Relaxed crystal structures

Ni3Rh5 (Cmmm), relaxed in r2SCAN:
{"group": "Cmmm", "cell": {"a": 7.38, "b": 7.469, "c": 3.707}, "sites": [["Ni", "2a", 0, 0, 0], ["Ni", "4j", 0, 0.2482, 0.5], ["Rh", "2b", 0.5, 0, 0], ["Rh", "4e", 0.25, 0.25, 0], ["Rh", "4h", 0.2441, 0, 0.5]]}

Ni3Rh5 (Cmmm), relaxed in PBEsol:
{"group": "Cmmm", "cell": {"a": 7.288, "b": 7.422, "c": 3.694}, "sites": [["Ni", "2a", 0, 0, 0], ["Ni", "4j", 0, 0.2501, 0.5], ["Rh", "2b", 0.5, 0, 0], ["Rh", "4e", 0.25, 0.25, 0], ["Rh", "4h", 0.2445, 0, 0.5]]}
